Relaxed point defects in Si2Sr2CuLi3O8 (P2)

Each is one defect in a periodic cell, named by the atoms that it adds and removes. Nearby atoms may have rearranged, and its site needn't be the most stable one. Unless it was free, the lattice is the bulk crystal's, which may come from another functional.

Si in place of one O atom (Cu4Li12O31Si9Sr8, charge -2), loosely relaxed in r2SCAN:
64
Lattice="-5.1959 -6.7019 5.1848 5.1959 -6.7019 -5.1848 5.2048 -6.7019 5.1937" pbc="T T T"
Li 5.198 -8.309 -2.705
Si 2.615 -10.016 -2.601
Sr 2.596 -6.768 -2.522
O 7.009 -11.164 -1.672
O 1.718 -11.011 -1.651
O 3.599 -9.044 -1.719
O 1.826 -4.335 -1.609
O 4.209 -5.751 -0.911
Li 2.54 -12.009 -0.282
Sr 5.515 -9.882 -0.347
Li 7.899 -11.807 -0.004
Li 2.6 -5.087 0.002
Sr 0.156 -10.094 0.066
Li 2.865 -8.744 0.237
O 6.41 -12.712 0.754
O 0.946 -12.606 0.903
O 0.948 -5.806 0.857
O 4.253 -14.454 0.965
O 9.417 -14.429 0.966
O -0.885 -7.866 1.026
O 4.276 -7.62 0.955
Si 3.701 -11 1.421
O 6.972 -9.085 1.586
O 1.6 -2.461 1.69
O 1.531 -8.921 1.811
Cu 5.524 -11.492 2.417
Li 4.993 -8.74 2.402
Cu -0.054 -5.304 2.517
Li 5.192 -15.102 2.624
Sr 2.668 -13.424 2.6
Cu 0.111 -11.726 2.596
Si -2.521 -10.045 2.556
Sr 2.561 -6.754 2.628
Si 2.622 -3.405 2.564
Li -0.05 -8.38 2.686
Si 2.487 -9.883 2.78
O 3.561 -15.876 3.539
O -1.657 -9.089 3.553
O 1.561 -10.863 3.756
O 3.398 -8.887 3.751
O -0.948 -6.021 4.104
O 6.069 -14.422 4.22
O 0.977 -14.279 4.227
O -4.252 -7.791 4.244
O 0.89 -7.877 4.256
O 4.256 -5.834 4.263
O 3.971 -12.678 4.536
Li 2.767 -15.033 5.148
Sr 5.115 -10.15 5.075
Si 5.143 -13.542 5.24
Si -0.002 -13.38 5.188
Li 2.52 -11.701 5.227
Li -2.629 -8.434 5.192
Si 0.023 -6.841 5.169
Si 5.182 -6.842 5.176
Sr -0.048 -10.024 5.255
Li 2.496 -8.294 5.301
O 0.96 -12.426 6.116
O -1.704 -11.02 6.719
O 3.586 -17.717 6.779
O 3.499 -10.953 6.765
O 1.617 -9.07 6.901
Sr 2.542 -13.536 7.694
Cu -0.011 -11.885 7.808

Si in place of one O atom (Cu4Li12O31Si9Sr8, charge -4), loosely relaxed in r2SCAN:
64
Lattice="-5.1959 -6.7019 5.1848 5.1959 -6.7019 -5.1848 5.2048 -6.7019 5.1937" pbc="T T T"
O 4.255 -7.707 -4.197
Li 5.164 -8.438 -2.714
Sr 2.552 -6.777 -2.495
O 3.525 -8.896 -1.672
O 7.142 -11.108 -1.581
O 1.812 -4.363 -1.624
O 4.185 -5.763 -0.882
O 0.906 -7.699 -0.786
Li 2.642 -11.995 -0.387
Sr 5.445 -9.912 -0.422
Li 7.919 -11.81 0.023
Sr 0.251 -10.093 0.028
Si 5.17 -6.713 -0.003
Li 2.632 -5.022 0.029
Li 2.787 -8.595 0.165
Si -0.056 -6.809 0.172
O 6.368 -12.651 0.753
O 0.998 -12.59 0.816
O 0.94 -5.754 0.944
O 4.249 -7.612 0.987
O 4.289 -14.48 1.068
O -0.903 -7.828 1.139
Si 3.672 -10.992 1.397
O 6.983 -9.098 1.607
O 1.717 -2.423 1.7
O 1.496 -8.868 1.821
O 6.687 -15.574 2.061
Cu 5.502 -11.465 2.39
Li 4.958 -8.756 2.393
Cu -0.45 -4.786 2.498
Si -2.467 -3.3 2.47
Si 2.7 -16.767 2.618
Sr 2.612 -13.417 2.569
Cu -0.005 -11.581 2.603
Si -2.514 -10.058 2.578
Si 2.468 -9.851 2.737
Sr 2.498 -6.705 2.683
Li 5.161 -14.962 2.792
Li -0.073 -8.381 2.79
O 3.605 -15.805 3.598
O 1.5 -10.89 3.622
O -1.63 -9.169 3.612
O 3.408 -8.856 3.667
O -0.993 -6.248 4.137
O 0.935 -14.317 4.197
O -4.253 -7.849 4.247
O 4.253 -5.885 4.256
O 0.961 -7.928 4.36
O 3.968 -12.736 4.558
Li 2.449 -11.777 5.058
Sr 5.071 -10.177 5.12
Li 2.777 -15.021 5.193
Li -2.547 -8.459 5.209
Si 0.033 -6.898 5.226
Si 5.207 -6.858 5.163
Li 2.613 -8.51 5.375
Sr 0.212 -10.027 5.454
O 2.827 -10.326 6.012
O 0.995 -12.515 6.076
O 3.591 -17.707 6.761
O -1.616 -10.999 6.781
Sr 2.507 -13.546 7.726
Cu 0.016 -11.698 7.839
O 1.777 -11.106 8.567

Si in place of one O atom (Cu4Li12O31Si9Sr8, charge +1, atomic moments summing to 0.6 μB), loosely relaxed in r2SCAN:
64
Lattice="-5.1959 -6.7019 5.1848 5.1959 -6.7019 -5.1848 5.2048 -6.7019 5.1937" pbc="T T T"
O 4.295 -7.729 -4.2
Li 5.241 -8.436 -2.598
Sr 2.641 -6.749 -2.511
O 1.751 -11.057 -1.674
O 6.869 -10.925 -1.624
O 3.572 -9.113 -1.628
O 1.708 -4.331 -1.626
O 4.259 -5.779 -0.913
Sr 0.072 -3.336 -0.065
Li 7.794 -11.712 0.005
Sr 5.206 -10.041 0.023
Li 2.578 -8.431 0.012
Si 5.24 -6.767 -0.025
Li 2.631 -5.005 -0.05
Li 2.533 -11.742 0.063
Si 5.21 -13.499 0.496
O 1.102 -5.847 0.72
O 0.976 -12.494 0.912
O 4.288 -7.711 0.919
O 6.193 -12.383 1.118
O 4.413 -14.59 1.339
O 3.509 -10.945 1.616
O 1.603 -9.111 1.633
O -1.55 -4.308 1.624
O 1.721 -2.372 1.603
O 6.812 -9.077 1.683
Li -0.262 -8.841 2.233
Cu 0.164 -5.003 2.421
Sr 2.752 -6.663 2.472
Si 2.634 -16.712 2.59
Cu 0.015 -11.832 2.583
Si 2.582 -10.002 2.598
Si 7.769 -10.026 2.614
Li 5.186 -8.39 2.59
Si -2.513 -3.361 2.572
Li 5.291 -15.316 2.744
Sr 2.596 -13.435 2.66
Cu 5.133 -11.725 2.715
O 3.492 -9.001 3.54
O 3.567 -15.838 3.59
O 1.717 -10.963 3.607
O -1.712 -9.109 3.609
Si 0.072 -6.895 3.552
O 6.162 -14.502 4.202
O 0.956 -14.446 4.219
O 4.212 -12.514 4.299
O 4.182 -5.798 4.331
O -1.243 -6.199 4.686
Sr 5.223 -16.853 5.117
Si 5.229 -13.518 5.131
Li 2.623 -15.171 5.174
Li 2.654 -11.723 5.185
Sr 0.002 -10.114 5.187
Li -2.578 -8.268 5.17
Si 5.194 -6.759 5.201
Li 2.786 -8.454 5.279
O 4.23 -14.474 6.013
O 1.03 -12.495 6.042
O 3.558 -17.577 6.793
O -1.653 -11.025 6.829
O 1.758 -9.147 6.776
Sr 2.529 -13.456 7.7
Cu 0.054 -11.614 7.756
O 0.923 -14.387 9.403

Si in place of one O atom (Cu4Li12O31Si9Sr8, charge +3, atomic moments summing to 0.5 μB), loosely relaxed in r2SCAN:
64
Lattice="-5.1959 -6.7019 5.1848 5.1959 -6.7019 -5.1848 5.2048 -6.7019 5.1937" pbc="T T T"
Si 5.174 -6.717 -5.081
Li 5.158 -8.439 -2.604
O 6.885 -11.12 -1.713
O 3.494 -9.11 -1.64
O 1.733 -4.408 -1.498
O 6.125 -7.896 -0.879
O 4.23 -5.968 -0.769
Li 2.261 -12.13 -0.252
Sr 5.165 -10.297 -0.285
Li 2.461 -8.535 -0.054
Li 7.757 -11.822 -0.001
Li 2.606 -5.129 0.032
Sr 0.011 -3.438 0.049
Sr -0.081 -10.112 0.086
Si 5.307 -6.876 0.074
O 9.489 -14.519 0.916
O 6.109 -12.544 0.937
O 0.969 -5.897 0.87
O 4.215 -14.513 0.954
O 0.815 -12.386 1.104
O 4.425 -7.804 1.223
O 8.523 -10.991 1.542
O 1.62 -2.427 1.63
O 1.599 -9.089 1.681
O 3.926 -10.353 1.846
O 6.484 -9.288 1.786
Si 4.894 -9.002 2.41
Sr -2.382 -6.745 2.54
Cu 0.01 -4.961 2.473
Li 5.18 -15.151 2.589
Sr 2.577 -13.55 2.614
Sr 7.771 -13.504 2.621
Cu 5.224 -12.042 2.632
Si 7.708 -10.142 2.648
Li -0.051 -8.428 2.553
Sr 2.462 -6.665 2.616
Si 2.58 -3.364 2.558
Si 2.536 -9.874 2.748
Cu -0.078 -12.087 2.777
O -1.735 -9.093 3.437
O 6.797 -17.702 3.525
O 3.496 -15.85 3.547
O 1.821 -11.056 3.583
O 6.119 -14.515 4.215
O 0.87 -7.7 4.212
O 4.222 -12.55 4.252
O -4.005 -7.294 4.338
O 4.17 -5.896 4.295
O -1.088 -5.81 4.387
Li 2.608 -15.203 5.137
Si 5.193 -13.549 5.147
Sr -0.02 -10.045 5.082
Li 2.621 -11.805 5.215
Li -2.601 -8.407 5.161
Si -0.079 -6.808 5.22
Li 2.526 -8.316 5.271
O 4.224 -14.497 6.077
O 1.079 -12.656 6.172
O -1.667 -11.017 6.767
O 3.514 -11.047 6.844
O 1.659 -9.116 6.778
Cu -0.032 -11.11 7.73
Si 2.576 -10.044 7.764
Li 0.15 -13.301 8.043

Si in place of one O atom (Cu4Li12O31Si9Sr8, charge -1, atomic moments summing to 0.5 μB), loosely relaxed in r2SCAN:
64
Lattice="-5.1959 -6.7019 5.1848 5.1959 -6.7019 -5.1848 5.2048 -6.7019 5.1937" pbc="T T T"
O 4.242 -7.717 -4.22
Li 5.198 -8.343 -2.692
Sr 2.619 -6.772 -2.544
O 1.702 -11.011 -1.666
O 3.594 -9.07 -1.717
O 7.009 -11.13 -1.643
O 1.791 -4.349 -1.621
O 4.205 -5.803 -0.896
Li 2.528 -11.993 -0.324
Sr 5.466 -9.941 -0.316
Li 7.898 -11.803 0.01
Si 5.193 -6.74 0.006
Li 2.597 -5.085 -0.004
Sr 0.135 -10.101 0.051
Li 2.731 -8.609 0.126
O 6.382 -12.688 0.785
O 1 -12.598 0.899
O 4.282 -7.715 0.948
O 0.955 -5.802 0.866
O 4.249 -14.421 0.967
O -0.909 -7.832 0.987
Si 3.668 -11.009 1.439
O 6.944 -9.111 1.6
O 1.616 -2.454 1.682
O 1.526 -8.89 1.809
Cu 5.458 -11.52 2.443
Li 5.092 -8.609 2.515
Cu -0.046 -5.313 2.513
Li 5.219 -15.093 2.628
Sr 2.641 -13.49 2.617
Cu 0.084 -11.726 2.608
Si -2.533 -10.058 2.567
Sr 2.578 -6.718 2.626
Si 2.628 -3.398 2.57
Li -0.067 -8.353 2.669
Si 2.441 -9.834 2.813
O 3.578 -15.857 3.525
O -1.662 -9.097 3.554
O 1.558 -10.87 3.749
O 3.413 -8.876 3.736
O -0.931 -5.981 4.125
O 6.123 -14.431 4.245
O 0.978 -14.345 4.229
O 0.904 -7.866 4.253
O 4.272 -5.815 4.28
O 4.055 -12.633 4.439
Sr 5.128 -10.14 5.112
Li 2.738 -15.091 5.163
Si 5.164 -13.526 5.219
Li 2.541 -11.734 5.209
Li -2.628 -8.426 5.182
Si 0.035 -6.838 5.165
Si 5.205 -6.825 5.182
Sr -0.053 -10.031 5.269
Li 2.517 -8.287 5.302
O 0.965 -12.485 6.111
O -1.704 -11.032 6.731
O 3.588 -17.723 6.794
O 3.487 -10.975 6.755
O 1.625 -9.065 6.884
Sr 2.563 -13.533 7.696
Cu -0.001 -11.903 7.794
Si 2.616 -10.026 7.763
O 0.946 -14.486 9.418

Si in place of one Li atom (Cu4Li11O32Si9Sr8, charge +3), loosely relaxed in r2SCAN:
64
Lattice="-5.1959 -6.7019 5.1848 5.1959 -6.7019 -5.1848 5.2048 -6.7019 5.1937" pbc="T T T"
O 4.316 -7.579 -4.269
Li 5.234 -8.339 -2.62
Sr 2.65 -6.707 -2.568
Si 2.741 -10 -2.53
O 3.654 -8.972 -1.683
O 6.868 -11.064 -1.625
O 1.731 -4.307 -1.59
O 2.003 -10.905 -1.252
O 4.192 -5.801 -0.87
O 3.849 -12.609 -0.601
Si 2.601 -11.755 0.004
Li 7.797 -11.771 0.004
Sr 5.302 -9.956 0.003
Li 2.597 -8.336 0.001
Si 5.182 -6.744 0.021
Li 2.598 -5.052 0
Si 5.128 -13.505 0.145
O 1.346 -12.611 0.592
O 1.005 -5.802 0.869
O 6.032 -12.401 0.953
O 4.274 -7.718 0.981
O 4.287 -14.54 1.058
O 3.198 -10.896 1.249
O 6.9 -9.134 1.628
O 1.537 -8.968 1.685
O 1.617 -2.385 1.668
O -1.648 -4.407 1.758
Si 2.455 -9.998 2.526
Cu 0.083 -4.767 2.536
Li 5.23 -15.169 2.633
Cu -0.084 -11.469 2.646
Si -2.579 -10.061 2.606
Li 5.17 -8.469 2.559
Li -0.04 -8.335 2.621
Sr 2.542 -6.709 2.568
Si 2.579 -3.357 2.577
Sr 2.606 -13.554 2.699
Cu 5.258 -12.042 2.682
O 1.647 -11.106 3.424
O 3.52 -9.231 3.474
O -1.618 -9.088 3.515
O 3.501 -15.835 3.565
O 6.126 -14.422 4.212
O 4.369 -5.699 4.241
O 0.972 -14.38 4.29
O 4.234 -12.444 4.265
O 0.879 -7.578 4.271
Si 5.27 -6.807 5.047
Sr 5.23 -10.103 5.137
Sr 5.095 -16.654 5.194
Li 2.602 -15.109 5.188
Si 5.219 -13.446 5.173
Li 2.603 -11.727 5.188
Sr -0.027 -10.101 5.24
Li -2.598 -8.47 5.184
Li 2.601 -8.404 5.189
O 4.232 -14.382 6.085
O 0.971 -12.443 6.112
O 3.533 -17.767 6.816
O -1.73 -11.009 6.776
O 1.685 -9.232 6.903
Sr 2.603 -13.561 7.667
Cu -0.053 -12.041 7.697
O 0.916 -14.539 9.316

Si in place of one Li atom (Cu4Li11O32Si9Sr8, charge +2, atomic moments summing to 0.5 μB), loosely relaxed in r2SCAN:
64
Lattice="-5.1959 -6.7019 5.1848 5.1959 -6.7019 -5.1848 5.2048 -6.7019 5.1937" pbc="T T T"
O 4.315 -7.621 -4.266
Li 5.236 -8.341 -2.619
Sr 2.646 -6.705 -2.573
Si 2.733 -9.99 -2.536
O 3.652 -8.964 -1.687
O 6.888 -11.048 -1.617
O 1.734 -4.298 -1.58
O 1.995 -10.894 -1.259
O 4.186 -5.808 -0.868
Si 2.598 -11.761 -0.002
Li 7.798 -11.775 0.003
Sr 5.306 -9.968 -0.002
Li 2.597 -8.346 -0.001
Si 5.181 -6.752 0.017
Li 2.598 -5.053 0
Si 5.142 -13.519 0.133
O 1.332 -12.614 0.608
O 6.064 -12.426 0.934
O 1.009 -5.808 0.868
O 4.272 -7.724 0.978
O 4.294 -14.545 1.054
O 3.198 -10.892 1.255
O 6.895 -9.116 1.634
O 1.543 -8.964 1.687
O -1.666 -4.388 1.732
O 1.623 -2.379 1.666
Si 2.463 -9.99 2.535
Cu 0.075 -4.812 2.549
Li 5.234 -15.169 2.63
Cu -0.075 -11.515 2.634
Si -2.585 -10.052 2.607
Li 5.165 -8.468 2.562
Li -0.04 -8.34 2.618
Sr 2.55 -6.702 2.572
Si 2.585 -3.349 2.576
Sr 2.609 -13.547 2.708
Cu 5.248 -11.983 2.671
O 1.665 -11.091 3.449
O 3.513 -9.197 3.483
O -1.623 -9.081 3.516
O 3.506 -15.818 3.559
O 6.127 -14.426 4.214
O 0.966 -14.395 4.287
O 4.226 -12.458 4.283
O 0.883 -7.622 4.266
O 4.336 -5.724 4.259
O -1.331 -5.912 4.575
Sr 5.226 -10.104 5.147
Si 5.259 -6.817 5.059
Sr 5.095 -16.671 5.191
Li 2.602 -15.11 5.188
Si 5.218 -13.453 5.176
Li 2.602 -11.723 5.188
Sr -0.023 -10.104 5.231
Li -2.598 -8.46 5.184
Li 2.602 -8.403 5.189
O 4.238 -14.397 6.09
O 0.978 -12.458 6.093
O 3.512 -17.752 6.808
O -1.733 -10.999 6.764
O 1.691 -9.197 6.894
Sr 2.594 -13.544 7.671
Cu -0.044 -11.983 7.707
O 0.91 -14.545 9.321

One Cu vacancy (Cu9Li30O80Si20Sr20, charge -1), relaxed in r2SCAN:
159
Lattice="0 -13.4038 0 -10.3963 -6.7019 5.1804 -5.2092 -6.7019 -10.3829" pbc="T T T"
Sr -5.198 -16.896 -10.267
O -6.154 -14.42 -9.431
O -6.118 -7.707 -9.436
O -7.05 -17.674 -8.869
O -6.91 -10.992 -8.789
Li -10.361 -21.76 -7.809
Sr -7.68 -20.018 -7.8
Cu -10.383 -18.522 -7.798
Si -7.841 -16.714 -7.823
Li -10.427 -15.072 -7.778
Li -5.206 -15.087 -7.793
Sr -7.814 -13.432 -7.79
Cu -5.205 -11.8 -7.791
Si -7.801 -10.021 -7.798
Li -5.206 -8.418 -7.791
O -12.024 -22.484 -6.878
O -12.063 -15.779 -6.861
O -6.845 -15.793 -6.892
O -6.837 -9.089 -6.857
O -8.722 -17.658 -6.791
O -8.695 -10.985 -6.804
O -3.5 -10.993 -6.791
O -9.428 -21.078 -6.162
O -4.259 -14.417 -6.155
O -11.382 -19.187 -6.108
O -9.462 -14.415 -6.119
O -11.375 -12.492 -6.118
O -6.19 -12.508 -6.103
O -4.294 -7.705 -6.148
O -6.283 -19.24 -5.956
Sr -5.216 -16.893 -5.315
Li -13.012 -21.843 -5.2
Si -15.598 -20.189 -5.2
Si -10.396 -20.16 -5.214
Li -13.008 -18.447 -5.201
Li -7.833 -18.432 -5.178
Sr -10.422 -16.756 -5.196
Li -13.029 -15.078 -5.187
Li -7.795 -15.141 -5.202
Li -2.623 -15.148 -5.216
Si -10.412 -13.457 -5.19
Si -5.21 -13.486 -5.203
Li -2.609 -11.752 -5.197
Li -12.978 -11.73 -5.226
Li -7.801 -11.747 -5.202
Sr -10.388 -10.056 -5.21
Sr -5.201 -10.077 -5.185
Li -7.781 -8.377 -5.217
Si -5.24 -6.793 -5.161
O -14.529 -12.535 -4.442
O -11.345 -21.116 -4.281
O -14.62 -19.209 -4.301
O -9.436 -19.192 -4.285
O -6.166 -14.426 -4.264
O -9.426 -12.486 -4.293
O -4.229 -12.519 -4.294
O -4.217 -5.84 -4.271
O -11.381 -14.377 -4.242
O -6.115 -7.795 -4.195
O -12.115 -17.685 -3.6
O -6.915 -17.674 -3.586
O -3.575 -15.831 -3.563
O -12.086 -10.956 -3.612
O -6.914 -11 -3.596
O -13.962 -22.494 -3.511
O -13.974 -15.79 -3.544
O -8.786 -15.784 -3.526
O -8.747 -9.076 -3.541
O -3.534 -9.09 -3.531
Si -12.966 -23.416 -2.581
Li -10.38 -21.772 -2.622
Sr -12.995 -20.132 -2.615
Cu -10.403 -18.517 -2.601
Si -13.009 -16.723 -2.604
Si -7.814 -16.723 -2.594
Li -10.449 -15.058 -2.594
Li -5.214 -15.143 -2.647
Sr -2.602 -13.454 -2.618
Sr -7.809 -13.435 -2.611
Sr -13.125 -13.313 -2.605
Cu -10.427 -11.818 -2.604
Cu -5.206 -11.817 -2.603
Si -7.798 -10.031 -2.6
Si -2.588 -10.049 -2.593
Li -5.184 -8.431 -2.579
Sr -2.597 -6.752 -2.586
Sr -7.782 -6.726 -2.616
Cu -5.202 -5.104 -2.619
Si -2.611 -3.349 -2.608
O -11.993 -22.419 -1.704
O -12.058 -15.782 -1.66
O -6.854 -15.775 -1.662
O -1.668 -2.388 -1.67
O -8.694 -17.695 -1.596
O -8.698 -10.996 -1.615
O -3.506 -11.009 -1.618
O -6.838 -9.104 -1.646
O -1.625 -9.129 -1.636
O -3.492 -4.311 -1.606
O -13.759 -24.372 -1.534
O -4.264 -14.419 -0.974
O -9.432 -7.697 -0.96
O -11.379 -19.201 -0.915
O -9.445 -14.428 -0.948
O -11.373 -12.526 -0.911
O -6.193 -12.508 -0.915
O -0.986 -12.542 -0.931
O -4.253 -7.726 -0.941
O -6.174 -5.8 -0.92
O -0.977 -5.818 -0.904
Si -10.396 -20.174 -0.015
Li -7.8 -18.458 -0.01
Sr -10.405 -16.774 -0.007
Sr -5.194 -16.768 -0.021
Li -13.006 -15.084 -0.025
Li -7.799 -15.114 -0.011
Li -2.595 -15.083 0.004
Si -10.391 -13.483 -0.003
Si -5.209 -13.482 -0.017
Li -12.979 -11.767 0.013
Li -2.62 -11.768 -0.035
Li -7.8 -11.74 -0.01
Sr -10.41 -10.081 -0.032
Sr -5.188 -10.083 0.012
Li -7.799 -8.411 -0.009
Li -2.582 -8.448 0.016
Si -5.203 -6.771 -0.004
Li -2.603 -5.054 0.002
O -11.348 -21.13 0.917
O -9.423 -19.204 0.898
O -6.154 -14.427 0.929
O -9.409 -12.506 0.895
O -4.226 -12.527 0.895
O -6.162 -7.698 0.946
O -4.218 -5.798 0.895
O -11.335 -14.422 0.953
O -12.105 -17.716 1.586
O -6.901 -17.696 1.58
O -8.747 -15.778 1.64
O -12.091 -11.011 1.596
O -6.902 -10.997 1.596
O -8.762 -9.103 1.629
O -3.542 -2.378 1.639
O -3.605 -9.015 1.684
Cu -10.396 -18.516 2.599
Si -7.786 -16.723 2.574
Li -10.384 -15.143 2.627
Sr -7.792 -13.434 2.589
Cu -10.394 -11.815 2.586
Si -7.802 -10.033 2.581
Li -10.415 -8.43 2.561
Sr -7.816 -6.725 2.597
Cu -5.195 -5.098 2.582
O -8.684 -17.673 3.568
O -8.688 -11 3.578
O -9.432 -14.426 4.245
O -9.486 -7.797 4.179
Si -10.361 -6.791 5.142
Sr -10.401 -10.078 5.167
